Relaxed point defects in YNbSe2O8 (Cmce)

Each is one defect in a periodic cell, named by the atoms that it adds and removes. Nearby atoms may have rearranged, and its site needn't be the most stable one. Unless it was free, the lattice is the bulk crystal's, which may come from another functional.

N in place of one O atom (NNb16O127Se32Y16, charge -1), loosely relaxed in r2SCAN:
192
Lattice="7.5825 -7.9638 0 -7.5825 -7.9638 0 0 0 -21.5733" pbc="T T T"
Y -1.929 -11.943 -21.559
Y -5.719 -7.963 -21.564
Y -1.866 -7.96 -21.558
Y 1.927 -3.977 -21.553
Y 1.926 -11.943 -21.547
Y 1.861 -7.957 -21.54
Y 5.718 -7.959 -21.544
Y -1.934 -3.973 -21.537
O -1.332 -9.928 -20.394
O 1.327 -9.927 -20.379
O -5.127 -5.954 -20.388
O -2.466 -5.946 -20.392
O 2.46 -5.939 -20.393
O 5.114 -5.939 -20.412
O -1.328 -1.958 -20.388
O 1.325 -1.963 -20.415
O 0.004 -15.307 -20.343
O -3.791 -11.334 -20.335
O 3.778 -11.322 -20.337
O -0.01 -7.338 -20.342
O -0.006 -12.058 -20.159
O -3.792 -8.079 -20.17
O 0.002 -4.09 -20.155
O 3.79 -8.067 -20.146
Se -3.793 -6.5 -19.45
Se 0.007 -2.504 -19.451
Se -0.007 -10.477 -19.445
Se 3.795 -6.479 -19.45
Se 0.039 -14.742 -18.722
Se 3.766 -10.796 -18.698
Se -3.771 -10.731 -18.727
Se -0.02 -6.767 -18.722
O 2.467 -11.786 -18.178
O -2.451 -11.694 -18.181
O -6.269 -7.807 -18.19
O -1.34 -7.736 -18.186
O 1.332 -7.687 -18.195
O 6.223 -7.632 -18.194
O -2.447 -3.756 -18.212
O 2.441 -3.648 -18.171
O -3.788 -8.062 -16.766
O -0.005 -11.95 -16.708
O 3.774 -7.896 -16.749
O -0.009 -3.944 -16.713
Nb -1.831 -11.963 -16.188
O 5.775 -9.797 -16.25
Nb -5.594 -7.971 -16.204
Nb 1.962 -7.971 -16.213
Nb 5.759 -7.971 -16.17
O -2.092 -5.827 -16.206
Nb -1.867 -4.001 -16.211
Nb 1.971 -12.082 -16.119
O -1.715 -9.796 -16.112
O 1.724 -9.762 -16.111
Nb -1.81 -7.967 -16.145
O 2.025 -5.775 -16.112
O 5.488 -5.81 -16.094
Nb 1.955 -3.937 -16.139
N -5.517 -5.922 -15.98
O 1.65 -1.856 -15.933
O -0.037 -15.657 -15.72
O -3.784 -11.592 -15.729
O 3.821 -11.624 -15.69
O -0.012 -7.612 -15.718
O -1.325 -11.734 -14.172
O 5.102 -7.799 -14.185
O -2.449 -7.693 -14.185
O 2.464 -7.746 -14.18
O -1.327 -3.727 -14.201
O 1.322 -11.752 -14.126
O -5.061 -7.922 -14.138
O 1.311 -3.887 -14.127
Se 0.009 -10.765 -13.65
Se -3.844 -6.813 -13.659
Se 3.8 -6.798 -13.662
Se 0.042 -2.826 -13.658
Se -0.004 -14.444 -12.931
Se -3.799 -10.46 -12.92
Se 3.795 -10.455 -12.922
Se 0.004 -6.471 -12.913
O -0.005 -8.065 -12.223
O -3.787 -4.082 -12.226
O 3.795 -4.086 -12.217
O -0.007 -0.103 -12.225
O -1.327 -13.898 -11.978
O 1.336 -13.911 -11.996
O -0.014 -11.288 -12.011
O -5.129 -9.936 -11.962
O -2.472 -9.91 -11.975
O 2.461 -9.92 -11.974
O 5.113 -9.916 -11.959
O -3.785 -7.324 -12.013
O 3.795 -7.333 -12.03
O -1.319 -5.929 -11.96
O 1.333 -5.948 -11.956
O -0.013 -3.35 -12.018
Y -1.869 -11.93 -10.822
Y 1.86 -11.937 -10.839
Y -5.656 -7.961 -10.83
Y 1.926 -7.959 -10.822
Y 5.658 -7.954 -10.819
Y -1.929 -7.946 -10.823
Y -1.869 -3.968 -10.818
Y 1.86 -3.98 -10.821
O 0 -12.533 -9.559
O -1.342 -9.967 -9.63
O 1.335 -9.973 -9.633
O 3.791 -8.551 -9.554
O -3.795 -8.549 -9.552
O -5.135 -5.989 -9.643
O -2.459 -5.986 -9.627
O 2.455 -5.993 -9.626
O 5.129 -5.987 -9.635
O -0.003 -4.572 -9.552
O -1.34 -2.005 -9.622
O 1.335 -2.009 -9.627
O 0.002 -15.805 -9.4
O -3.794 -11.823 -9.395
O 3.78 -11.822 -9.401
O 0.002 -7.841 -9.398
Se -0.001 -9.429 -8.701
Se -3.803 -5.445 -8.705
Se 3.793 -5.446 -8.699
Se 0.001 -1.462 -8.696
Se -0.001 -13.126 -7.959
Se -3.794 -9.14 -7.952
Se 3.793 -9.142 -7.954
Se -0.004 -5.161 -7.952
O -1.329 -12.182 -7.39
O 1.328 -12.186 -7.388
O -5.122 -8.196 -7.384
O -2.466 -8.196 -7.385
O 2.462 -8.202 -7.386
O 5.118 -8.194 -7.387
O -1.332 -4.218 -7.385
O 1.325 -4.218 -7.386
O -0.002 -8.148 -5.894
O -3.794 -4.168 -5.895
O 3.788 -4.166 -5.897
O -0.002 -0.184 -5.893
Nb -1.895 -11.943 -5.397
Nb 1.895 -11.944 -5.396
O -1.898 -10.119 -5.391
O 1.892 -10.119 -5.388
Nb -5.686 -7.961 -5.391
Nb -1.896 -7.962 -5.394
Nb 1.897 -7.962 -5.394
Nb 5.686 -7.961 -5.395
O -5.689 -6.137 -5.384
O -1.899 -6.137 -5.386
O 1.893 -6.137 -5.39
O 5.683 -6.136 -5.389
Nb -1.896 -3.979 -5.394
Nb 1.894 -3.979 -5.396
O -1.9 -2.155 -5.395
O 1.892 -2.155 -5.387
O -0.003 -12.13 -4.89
O -3.793 -8.149 -4.887
O 3.789 -8.149 -4.888
O -0.003 -4.166 -4.889
O -2.464 -12.18 -3.4
O 2.459 -12.177 -3.396
O -6.258 -8.201 -3.396
O -1.329 -8.201 -3.396
O 1.331 -8.198 -3.397
O 6.247 -8.205 -3.398
O -2.464 -4.212 -3.397
O 2.458 -4.219 -3.399
Se 0.002 -9.144 -2.838
Se -3.793 -5.158 -2.838
Se 3.789 -5.163 -2.843
Se -0.005 -1.185 -2.841
Se 0.001 -13.415 -2.1
Se -3.789 -9.434 -2.104
Se 3.787 -9.431 -2.088
Se -0.005 -5.448 -2.091
O 0 -11.829 -1.401
O -3.791 -7.847 -1.409
O 3.787 -7.845 -1.39
O -0.005 -3.862 -1.394
O -1.335 -13.96 -1.168
O 1.336 -13.957 -1.164
O -5.125 -9.977 -1.171
O -2.455 -9.976 -1.165
O 2.45 -9.974 -1.154
O 5.121 -9.974 -1.152
O 0.001 -8.563 -1.232
O -1.342 -5.991 -1.158
O 1.331 -5.994 -1.158
O -3.793 -4.578 -1.231
O 3.789 -4.583 -1.238
O -0.005 -0.603 -1.236

N in place of one O atom (NNb16O127Se32Y16, charge +1), loosely relaxed in r2SCAN:
192
Lattice="7.5825 -7.9638 0 -7.5825 -7.9638 0 0 0 -21.5733" pbc="T T T"
Y -5.703 -7.901 -21.542
Y 5.746 -7.941 -21.544
O 1.34 -9.9 -20.459
O -5.032 -5.87 -20.512
O 3.832 -11.286 -20.383
O -1.338 -9.921 -20.417
O -2.392 -5.932 -20.365
O 2.468 -5.936 -20.449
O 5.142 -5.947 -20.369
O -1.317 -1.932 -20.383
O -3.784 -11.341 -20.344
O 0.016 -7.369 -20.342
O 1.36 -1.918 -20.349
O 0.084 -15.265 -20.151
O 0.023 -12.038 -20.197
O 3.788 -8.071 -20.168
O 0.021 -4.062 -20.178
O -3.805 -8.026 -20.103
Se 0.019 -10.445 -19.509
Se 3.765 -6.483 -19.478
Se -3.788 -6.41 -19.466
Se 0.012 -2.488 -19.453
Se 3.814 -10.698 -18.791
Se -0.233 -14.472 -18.667
Se -3.826 -10.802 -18.73
Se -0.027 -6.786 -18.747
O 2.445 -11.616 -18.276
O -1.277 -7.821 -18.161
O 1.357 -7.66 -18.173
O 2.445 -3.846 -18.216
O -2.502 -3.731 -18.159
O -2.499 -11.742 -18.15
O 6.33 -7.795 -18.064
N -6.11 -6.767 -17.866
O 1.709 -13.823 -16.803
O -0.065 -11.764 -16.725
O -0.063 -3.789 -16.718
O -3.751 -7.756 -16.634
O 3.803 -7.806 -16.649
O -5.659 -9.781 -16.519
Nb 1.761 -11.689 -16.325
O 1.944 -9.813 -16.293
Nb 1.74 -3.914 -16.266
O -1.882 -13.827 -16.163
O -1.922 -9.846 -16.16
Nb -5.632 -7.964 -16.192
Nb -1.844 -8.027 -16.17
Nb 1.939 -7.803 -16.198
O -1.782 -5.862 -16.246
O 1.816 -5.804 -16.209
Nb -2.053 -4.064 -16.163
Nb -2.047 -12 -16.135
O 5.605 -9.866 -16.091
Nb 5.743 -8.037 -16.116
O 3.671 -12.059 -15.707
O -3.863 -11.814 -15.666
O 0.043 -15.864 -15.622
O 0.047 -7.908 -15.643
O 1.292 -11.731 -14.29
O 1.286 -3.545 -14.284
O -1.363 -11.76 -14.19
O 5.131 -7.76 -14.151
O -2.438 -7.74 -14.19
O 2.471 -7.668 -14.207
O -5.121 -7.552 -14.246
O -1.363 -3.862 -14.21
Se -0.03 -10.816 -13.635
Se -3.719 -6.75 -13.598
Se 3.827 -6.783 -13.587
Se -0.131 -2.797 -13.624
Se 0.005 -14.487 -12.859
Se -3.797 -10.493 -12.867
Se 3.778 -10.52 -12.873
Se -0.005 -6.526 -12.87
O 0.004 -8.112 -12.173
O -3.806 -4.136 -12.164
O 3.777 -4.124 -12.189
O 0.008 -0.15 -12.172
O -0.015 -3.448 -12.056
O 0.01 -11.428 -12.048
O 5.13 -9.977 -11.96
O -3.796 -7.425 -12.038
O 3.783 -7.408 -12.006
O -1.35 -13.958 -11.942
O 1.327 -13.943 -11.911
O -5.124 -9.951 -11.924
O -2.446 -9.973 -11.943
O 2.447 -9.962 -11.949
O -1.351 -5.995 -11.939
O 1.33 -5.973 -11.943
Y -1.868 -11.987 -10.758
Y 1.859 -4.006 -10.761
Y 1.862 -11.978 -10.732
Y -5.66 -7.991 -10.74
Y -1.925 -8.007 -10.747
Y 1.919 -7.992 -10.742
Y 5.656 -8.002 -10.747
Y -1.872 -4.026 -10.74
O -1.326 -10.021 -9.604
O 1.328 -10.011 -9.597
O -5.122 -6.031 -9.585
O -2.466 -6.038 -9.594
O 2.456 -6.027 -9.598
O 5.116 -6.032 -9.598
O -1.331 -2.053 -9.604
O 1.323 -2.05 -9.594
O -0.008 -12.599 -9.536
O -3.791 -8.621 -9.54
O 3.791 -8.619 -9.537
O 0.002 -4.639 -9.55
O -3.794 -11.864 -9.368
O -0.007 -15.849 -9.347
O 3.793 -11.869 -9.343
O -0.006 -7.886 -9.348
Se 3.787 -5.483 -8.655
Se -0.004 -9.475 -8.649
Se -3.79 -5.493 -8.641
Se -0.007 -1.51 -8.649
Se -0.004 -13.144 -7.913
Se -3.796 -9.173 -7.919
Se 3.796 -9.161 -7.911
Se 0.007 -5.186 -7.927
O -1.329 -12.181 -7.383
O 1.329 -12.183 -7.391
O -5.113 -8.199 -7.387
O -2.454 -8.23 -7.391
O 2.467 -8.2 -7.384
O 5.126 -8.199 -7.387
O -1.321 -4.221 -7.402
O 1.338 -4.229 -7.396
O 0.009 -8.147 -5.889
O -3.787 -4.163 -5.901
O 3.8 -4.164 -5.893
O 0.008 -0.186 -5.887
Nb -1.89 -11.94 -5.382
Nb 1.902 -11.936 -5.391
O -1.886 -10.117 -5.376
O 1.901 -10.112 -5.391
Nb -5.679 -7.955 -5.385
Nb -1.888 -7.957 -5.396
Nb 1.904 -7.954 -5.382
Nb 5.699 -7.959 -5.385
O -5.681 -6.133 -5.398
O -1.889 -6.133 -5.422
O 1.907 -6.129 -5.384
O 5.696 -6.137 -5.398
Nb -1.89 -3.974 -5.404
Nb 1.903 -3.972 -5.395
O -1.893 -2.15 -5.408
O 1.906 -2.149 -5.406
O 0.008 -12.133 -4.89
O -3.784 -8.142 -4.887
O 3.8 -8.145 -4.883
O 0.007 -4.161 -4.901
O -2.448 -12.201 -3.388
O 2.475 -12.177 -3.4
O -6.239 -8.191 -3.383
O -1.33 -8.175 -3.397
O 1.332 -8.182 -3.388
O 6.267 -8.197 -3.382
O -2.441 -4.222 -3.412
O 2.47 -4.188 -3.396
Se -0.004 -9.134 -2.855
Se -3.775 -5.162 -2.858
Se 3.783 -5.161 -2.85
Se 0.018 -1.165 -2.811
Se -0.003 -13.412 -2.115
Se -3.806 -9.407 -2.099
Se 3.853 -9.407 -2.119
Se 0.002 -5.45 -2.13
O -0.001 -11.814 -1.443
O -3.794 -7.826 -1.382
O 3.845 -7.826 -1.403
O 0.009 -3.863 -1.427
O -3.76 -4.569 -1.256
O 1.342 -13.935 -1.185
O -2.47 -9.963 -1.173
O 2.499 -9.95 -1.208
O 5.171 -9.956 -1.164
O -5.134 -9.948 -1.151
O -0.006 -8.575 -1.239
O -1.318 -5.994 -1.172
O 1.345 -5.986 -1.202
O 3.794 -4.586 -1.238
O 0.02 -0.559 -1.204
O -1.308 -13.948 -1.129
Y 1.946 -11.905 -0.061
Y 1.881 -7.947 -0.06
Y -1.921 -11.927 -0.027
Y -1.871 -7.948 0.002
Y -1.898 -3.976 -0.023
Y 1.928 -3.958 -0.028

N in place of one O atom (NNb16O127Se32Y16, charge +3), loosely relaxed in r2SCAN:
192
Lattice="7.5825 -7.9638 0 -7.5825 -7.9638 0 0 0 -21.5733" pbc="T T T"
O 1.264 -2.082 -20.632
O 1.308 -9.964 -20.484
O -2.463 -6.014 -20.463
O 2.449 -5.997 -20.506
O -1.405 -2.052 -20.476
O 3.788 -11.45 -20.377
O -1.39 -9.985 -20.435
O -5.188 -6.008 -20.389
O 5.151 -6.019 -20.427
O -0.055 -15.424 -20.349
O -3.822 -11.469 -20.306
O -0.037 -7.475 -20.297
O -0.035 -4.205 -20.294
O -0.014 -12.096 -20.225
O -3.831 -8.13 -20.231
O 3.763 -8.13 -20.244
Se 3.752 -6.548 -19.551
Se -0.022 -2.611 -19.629
Se -0.017 -10.498 -19.544
Se -3.801 -6.542 -19.539
Se -0.342 -14.552 -18.94
Se -3.722 -10.737 -18.784
Se 3.87 -10.723 -18.85
Se -0.154 -6.693 -18.802
O -6.114 -8.669 -18.479
O 2.457 -11.479 -18.178
O 6.105 -7.64 -18.204
O -2.472 -3.764 -18.174
O -2.471 -11.723 -18.119
O -1.384 -7.706 -18.094
O 1.278 -7.366 -18.073
O 2.418 -3.49 -18.081
N -6.301 -7.613 -17.954
O -0.011 -11.807 -16.713
O 3.759 -7.82 -16.675
O 0.01 -3.882 -16.714
O -3.948 -8.086 -16.511
Nb 1.781 -11.512 -16.251
O 1.703 -9.599 -16.256
O 2.065 -13.529 -16.24
O 5.796 -9.757 -16.198
Nb -1.973 -7.964 -16.15
Nb 5.565 -7.948 -16.213
Nb -2.031 -3.964 -16.17
Nb 1.816 -3.915 -16.191
O -1.931 -13.749 -16.08
Nb -1.992 -11.913 -16.098
O -1.707 -9.754 -16.113
Nb 1.76 -7.716 -16.121
O -2.145 -5.804 -16.121
O 2.047 -5.69 -15.909
O -7.387 -7.865 -15.822
Nb -5.593 -7.312 -15.832
O -3.814 -11.493 -15.717
O 3.761 -11.544 -15.704
O -0.052 -7.569 -15.642
O 1.339 -3.093 -14.41
O -1.272 -3.781 -14.253
O -1.316 -11.704 -14.167
O 1.325 -11.493 -14.247
O 5.14 -7.763 -14.211
O 2.483 -7.718 -14.192
O -2.427 -7.786 -14.119
O -5.018 -7.322 -13.972
Se 3.832 -6.807 -13.573
Se -0.161 -2.638 -13.594
Se -0.051 -10.712 -13.522
Se -3.485 -6.652 -13.362
Se 0.05 -14.446 -12.756
Se 3.787 -10.49 -12.806
Se -3.733 -10.447 -12.79
Se 0.04 -6.524 -12.809
O 0.038 -8.09 -12.076
O -3.784 -4.121 -12.121
O 3.812 -4.092 -12.149
O 0.069 -3.428 -12.111
O 0.051 -0.125 -12.114
O 0.043 -11.435 -11.994
O 3.822 -7.442 -12.007
O -1.338 -13.944 -11.892
O -2.369 -9.961 -11.858
O 5.179 -9.972 -11.93
O -5.056 -9.898 -11.854
O -3.666 -7.377 -11.858
O -1.345 -5.975 -11.94
O 1.365 -5.949 -11.895
O 1.353 -13.922 -11.78
O 2.482 -9.951 -11.845
Y -1.839 -11.983 -10.667
Y 1.956 -7.985 -10.66
Y 5.69 -7.999 -10.68
Y -1.828 -4.003 -10.705
Y 1.904 -3.976 -10.711
Y 1.91 -11.974 -10.632
Y -5.612 -7.976 -10.637
Y -1.847 -8.027 -10.579
O 2.481 -6.02 -9.556
O 5.128 -6.043 -9.551
O -1.293 -2.052 -9.571
O 1.347 -2.048 -9.552
O 0.021 -12.646 -9.504
O -1.264 -10.042 -9.481
O 1.381 -10.028 -9.509
O -3.755 -8.676 -9.488
O 3.822 -8.637 -9.51
O -5.05 -6.032 -9.481
O -2.386 -6.03 -9.52
O 0.028 -4.62 -9.529
O 0.024 -15.849 -9.284
O -3.767 -11.866 -9.309
O 3.864 -11.868 -9.3
O 0.064 -7.907 -9.24
Se -3.706 -5.479 -8.563
Se 3.807 -5.488 -8.6
Se 0.023 -1.516 -8.597
Se 0.07 -9.498 -8.536
Se 0.03 -13.187 -7.88
Se -3.76 -9.217 -7.866
Se 3.813 -9.205 -7.893
Se 0.022 -5.191 -7.907
O -1.335 -12.264 -7.366
O 1.332 -12.177 -7.374
O -5.126 -8.29 -7.363
O 2.471 -8.256 -7.365
O -2.453 -8.212 -7.365
O 5.142 -8.246 -7.37
O -1.321 -4.253 -7.363
O 1.343 -4.23 -7.371
O 0.001 -8.006 -5.913
O -3.789 -4.019 -5.907
O 3.789 -4.028 -5.911
O -0.003 -0.051 -5.914
Nb -1.806 -11.95 -5.357
Nb 1.967 -11.931 -5.407
O -1.781 -10.121 -5.375
Nb -5.602 -7.965 -5.357
Nb 1.983 -7.966 -5.351
Nb 5.756 -7.952 -5.405
Nb -1.822 -7.95 -5.402
O -5.573 -6.136 -5.387
O 2.013 -6.139 -5.351
Nb 1.968 -3.971 -5.398
O 1.727 -10.118 -5.314
O -2.059 -6.136 -5.315
O 5.515 -6.139 -5.316
Nb -1.805 -3.985 -5.341
O -1.773 -2.158 -5.321
O 1.73 -2.158 -5.293
O 0.001 -12.256 -4.898
O -3.792 -8.265 -4.896
O 3.791 -8.276 -4.897
O 0.003 -4.297 -4.888
O -2.459 -12.161 -3.38
O 2.454 -12.211 -3.397
O -6.266 -8.16 -3.381
O -1.329 -8.232 -3.395
O 1.318 -8.191 -3.377
O 6.255 -8.197 -3.394
O -2.479 -4.22 -3.37
O 2.48 -4.247 -3.391
Se 0.008 -9.199 -2.893
Se -3.799 -5.224 -2.902
Se 3.819 -5.215 -2.903
Se 0.006 -1.212 -2.912
Se -0.013 -13.491 -2.171
Se -3.787 -9.509 -2.21
Se 3.75 -9.52 -2.213
Se -0.02 -5.557 -2.215
O -0.018 -11.901 -1.475
O -3.803 -7.922 -1.492
O 3.757 -7.93 -1.507
O -0.019 -3.956 -1.541
O -5.128 -10.052 -1.29
O 5.086 -10.057 -1.27
O -0.021 -8.689 -1.253
O -3.826 -4.733 -1.257
O 3.797 -4.717 -1.259
O -0.022 -0.718 -1.268
O -1.345 -14.03 -1.223
O 1.3 -14.028 -1.197
O -2.487 -10.051 -1.22
O 2.437 -10.055 -1.243
O -1.344 -6.085 -1.248
O 1.299 -6.081 -1.246
Y 5.667 -8.052 -0.16
Y -1.943 -4.055 -0.164
Y 1.907 -4.055 -0.162
Y -1.941 -11.996 -0.102
Y 1.905 -11.997 -0.093
Y -5.726 -8.034 -0.142
Y -1.89 -8.035 -0.113
Y 1.842 -8.017 -0.108

N in place of one O atom (NNb16O127Se32Y16, atomic moments summing to 0.7 μB), loosely relaxed in r2SCAN:
192
Lattice="7.5825 -7.9638 0 -7.5825 -7.9638 0 0 0 -21.5733" pbc="T T T"
Y -1.873 -7.963 -21.571
O -5.101 -5.935 -20.486
O -0.023 -15.327 -20.361
O -1.338 -9.931 -20.408
O 1.331 -9.928 -20.415
O -2.447 -5.954 -20.386
O 2.458 -5.951 -20.417
O 5.125 -5.95 -20.405
O -1.342 -1.97 -20.409
O 1.331 -1.955 -20.375
O -3.788 -11.341 -20.346
O 3.782 -11.337 -20.349
O -0.005 -7.366 -20.329
O 0 -12.058 -20.187
O -3.804 -8.079 -20.174
O 3.789 -8.08 -20.172
O -0.003 -4.096 -20.167
Se -0.001 -10.474 -19.477
Se -3.816 -6.486 -19.486
Se 3.787 -6.493 -19.472
Se -0.016 -2.513 -19.464
Se -0.024 -14.68 -18.763
Se -3.807 -10.776 -18.734
Se 3.782 -10.754 -18.743
Se 0.002 -6.787 -18.72
O -2.458 -11.689 -18.17
O 2.447 -11.696 -18.191
O 1.352 -7.715 -18.183
O 6.262 -7.711 -18.15
N -6.145 -7.52 -18.198
O 2.464 -3.801 -18.206
O -2.474 -3.739 -18.181
O -1.302 -7.749 -18.138
O -0.02 -11.82 -16.704
O -3.738 -7.819 -16.652
O 3.811 -7.812 -16.695
O -0.021 -3.829 -16.703
O -5.733 -9.778 -16.356
O 1.913 -13.78 -16.237
Nb -1.912 -11.951 -16.17
Nb 1.885 -11.936 -16.193
O 1.851 -9.796 -16.201
O 5.701 -9.794 -16.171
Nb -5.57 -7.958 -16.196
Nb 1.995 -7.964 -16.214
O -1.936 -5.813 -16.161
O 1.908 -5.805 -16.199
Nb -1.911 -3.989 -16.184
Nb 1.882 -3.981 -16.206
O -1.962 -13.779 -16.122
O -1.828 -9.799 -16.11
Nb -1.78 -7.971 -16.111
Nb 5.798 -7.969 -16.139
O -3.813 -11.705 -15.704
O 3.769 -11.745 -15.685
O 0.029 -15.748 -15.647
O 0.039 -7.736 -15.642
O -1.335 -11.738 -14.174
O 1.316 -11.712 -14.2
O 5.135 -7.763 -14.165
O -5.099 -7.717 -14.171
O 2.481 -7.719 -14.198
O -1.33 -3.758 -14.191
O 1.331 -3.679 -14.219
O -2.433 -7.721 -14.145
Se -0.014 -10.773 -13.631
Se -3.773 -6.774 -13.611
Se 3.819 -6.79 -13.63
Se -0.022 -2.786 -13.631
Se 0.003 -14.457 -12.886
Se -3.792 -10.473 -12.889
Se 3.792 -10.476 -12.89
Se 0 -6.49 -12.886
O 0.004 -8.078 -12.189
O -3.793 -4.099 -12.19
O 3.787 -4.098 -12.194
O 0.004 -0.116 -12.185
O 0.002 -11.348 -12.022
O -2.456 -9.936 -11.95
O 2.457 -9.933 -11.955
O 5.128 -9.938 -11.95
O -3.789 -7.359 -12.003
O 3.793 -7.366 -12.019
O 1.339 -5.949 -11.955
O 0.003 -3.391 -12.032
O -1.333 -13.918 -11.949
O 1.335 -13.913 -11.947
O -5.123 -9.931 -11.947
O -1.328 -5.952 -11.936
Y -1.866 -11.951 -10.782
Y 1.866 -11.948 -10.777
Y -5.656 -7.966 -10.775
Y -1.924 -7.969 -10.776
Y 1.928 -7.966 -10.782
Y 5.656 -7.969 -10.779
Y -1.866 -3.987 -10.777
Y 1.865 -3.985 -10.781
O -1.331 -9.985 -9.611
O 1.333 -9.984 -9.612
O -5.125 -6 -9.606
O -2.458 -6.003 -9.604
O 2.458 -6.002 -9.61
O 5.122 -6.003 -9.612
O -1.332 -2.021 -9.61
O 1.33 -2.021 -9.61
O -0.003 -12.565 -9.546
O -3.792 -8.585 -9.544
O 3.791 -8.583 -9.546
O 0.001 -4.602 -9.549
O -0.002 -15.818 -9.367
O -3.791 -11.836 -9.372
O 3.791 -11.835 -9.369
O 0.001 -7.854 -9.368
Se 0.002 -9.442 -8.671
Se -3.792 -5.458 -8.668
Se 3.791 -5.459 -8.672
Se -0.001 -1.478 -8.669
Se -0.004 -13.134 -7.935
Se -3.795 -9.152 -7.932
Se 3.791 -9.147 -7.933
Se 0 -5.168 -7.936
O -1.336 -12.184 -7.389
O 1.323 -12.178 -7.389
O -5.124 -8.197 -7.388
O -2.466 -8.198 -7.389
O 2.457 -8.198 -7.39
O 5.115 -8.186 -7.388
O -1.331 -4.214 -7.395
O 1.326 -4.212 -7.391
O -0.005 -8.159 -5.893
O -3.796 -4.175 -5.897
O 3.786 -4.176 -5.894
O -0.005 -0.191 -5.891
Nb -1.903 -11.938 -5.395
Nb 1.891 -11.938 -5.394
O -1.913 -10.114 -5.399
O 1.904 -10.114 -5.396
Nb -5.693 -7.957 -5.393
Nb -1.901 -7.956 -5.393
Nb 1.888 -7.957 -5.395
Nb 5.681 -7.957 -5.391
O -5.703 -6.133 -5.393
O -1.887 -6.132 -5.405
O 1.878 -6.133 -5.403
O 5.694 -6.133 -5.384
Nb -1.902 -3.974 -5.402
Nb 1.89 -3.975 -5.394
O -1.913 -2.15 -5.407
O 1.904 -2.151 -5.396
O -0.005 -12.114 -4.89
O -3.795 -8.133 -4.887
O 3.786 -8.135 -4.888
O -0.005 -4.151 -4.891
O -2.471 -12.176 -3.397
O 2.459 -12.179 -3.4
O -6.259 -8.207 -3.396
O -1.338 -8.198 -3.399
O 1.323 -8.195 -3.398
O 6.246 -8.213 -3.396
O -2.461 -4.22 -3.406
O 2.451 -4.224 -3.398
Se -3.792 -5.168 -2.857
Se 3.785 -5.169 -2.851
Se -0.007 -9.146 -2.85
Se -0.004 -1.198 -2.849
Se -0.016 -13.424 -2.133
Se -3.798 -9.44 -2.11
Se 3.786 -9.439 -2.12
Se -0.007 -5.455 -2.109
O -0.014 -11.837 -1.431
O -3.795 -7.852 -1.418
O 3.781 -7.852 -1.421
O -0.007 -3.87 -1.408
O -1.347 -13.967 -1.188
O 1.319 -13.966 -1.202
O -5.13 -9.983 -1.166
O -2.464 -9.981 -1.174
O 2.446 -9.98 -1.189
O 5.112 -9.986 -1.175
O -0.008 -8.576 -1.239
O -1.339 -6.001 -1.171
O 1.326 -5.999 -1.172
O -3.791 -4.596 -1.248
O 3.783 -4.598 -1.241
O -0.008 -0.627 -1.239
Y -1.929 -11.947 -0.015
Y 1.917 -11.94 -0.034
Y -5.726 -7.959 -0.017
Y 1.858 -7.965 -0.007
Y 5.702 -7.967 -0.017
Y -1.936 -3.992 0
Y 1.923 -3.983 -0.001
